Relaxed structures: R-3m PdCoO2(01-12) on Fm-3m Pt(110)

2 cells of PdCoO2(01-12) on 3 of Pt(110), with [2-1-10] along [1-10]; the film is strained by −1.2% and −3.8% in the plane and +2.6% along its normal. The learned potential PET-MAD placed the film on the substrate, for up to three pairs of terminations. DFT then relaxed up to 6 Å on each side of the interface, with the rest of the substrate held and the rest of the film rigid, and the same atoms of each slab alone.

The interface (10 Co, 20 O, 10 Pd and 27 Pt atoms), relaxed in r2SCAN+rVV10:
67
Lattice="2.7828 0 0 0 11.8062 0 0 0 38.4" pbc="T T F"
Pt 0.011 0.002 7.436
Pt 0.011 3.937 7.436
Pt 0.011 7.873 7.436
Pt 1.399 1.969 8.615
Pt 1.399 5.904 8.615
Pt 1.399 9.84 8.615
Pt 0.004 0.002 10.114
Pt 0.004 3.937 10.114
Pt 0.004 7.873 10.114
Pt 1.393 1.968 11.499
Pt 1.393 5.904 11.499
Pt 1.393 9.839 11.499
Pt 0 0 12.864
Pt 0 3.935 12.864
Pt 0 7.871 12.864
Pt 1.392 1.978 14.231
Pt 1.39 5.904 14.26
Pt 1.414 9.822 14.261
Pt 0.045 0 15.614
Pt 2.761 3.947 15.65
Pt 0.041 7.852 15.662
Pt 1.378 2.028 16.997
Pt 1.364 5.801 17.101
Pt 1.531 9.853 17.087
Pt 0.159 0.054 18.29
Pt 0.105 7.838 18.305
Pt 2.507 3.827 18.554
O 0.503 1.133 20.041
O 0.466 7.029 20.141
Co 1.932 2.252 20.595
Pd 0.521 5.139 20.727
Co 1.874 8.094 20.719
Pd 0.512 11.109 20.835
O 0.534 3.277 21.312
O 0.481 9.201 21.32
O 1.899 1.63 22.492
O 1.872 7.551 22.535
Co 0.51 2.713 23.104
Pd 1.886 5.678 23.125
Co 0.485 8.638 23.126
Pd 1.889 11.598 23.155
O 1.898 3.806 23.72
O 1.879 9.724 23.739
O 0.499 2.169 24.929
O 0.496 8.075 24.936
Pd 0.499 0.306 25.535
Co 1.889 3.26 25.537
Pd 0.499 6.21 25.535
Co 1.889 9.163 25.537
O 0.499 4.349 26.135
O 0.499 10.252 26.135
O 1.89 2.713 27.341
O 1.89 8.616 27.341
Pd 1.891 0.848 27.928
Pd 1.891 6.751 27.928
Co 0.497 3.795 27.954
Co 0.497 9.698 27.954
O 1.89 4.883 28.539
O 1.89 10.786 28.539
O 0.497 3.272 29.782
O 0.497 9.175 29.782
Pd 0.498 1.358 30.294
Co 1.888 4.433 30.334
Pd 0.498 7.261 30.294
Co 1.888 10.336 30.334
O 0.496 5.425 30.966
O 0.496 11.328 30.966

The strained slab of R-3m PdCoO2(01-12) alone (10 Co, 20 O and 10 Pd atoms), relaxed in r2SCAN+rVV10:
40
Lattice="2.7828 0 0 0 11.8062 0 0 0 24" pbc="T T F"
O 0.514 1.076 6.585
O 0.514 6.979 6.585
Co 1.905 2.08 7.202
Pd 0.513 5.136 7.224
Co 1.905 7.983 7.202
Pd 0.514 11.039 7.224
O 0.514 3.234 7.768
O 0.514 9.137 7.768
O 1.905 1.617 8.998
O 1.905 7.52 8.998
Co 0.514 2.707 9.581
Pd 1.905 5.657 9.597
Co 0.513 8.61 9.581
Pd 1.905 11.56 9.597
O 1.905 3.794 10.19
O 1.905 9.697 10.19
O 0.513 2.155 11.401
O 0.513 8.058 11.401
Pd 0.514 0.291 11.998
Co 1.905 3.244 12
Pd 0.514 6.194 11.998
Co 1.905 9.147 12
O 0.514 4.333 12.598
O 0.514 10.236 12.598
O 1.905 2.697 13.804
O 1.905 8.6 13.804
Pd 1.906 0.832 14.391
Co 0.512 3.779 14.417
Pd 1.906 6.735 14.391
Co 0.512 9.682 14.417
O 1.905 4.867 15.002
O 1.905 10.77 15.002
O 0.512 3.256 16.245
O 0.512 9.159 16.245
Pd 0.513 1.342 16.757
Co 1.903 4.417 16.797
Pd 0.513 7.245 16.757
Co 1.903 10.32 16.797
O 0.512 5.409 17.429
O 0.512 11.312 17.429
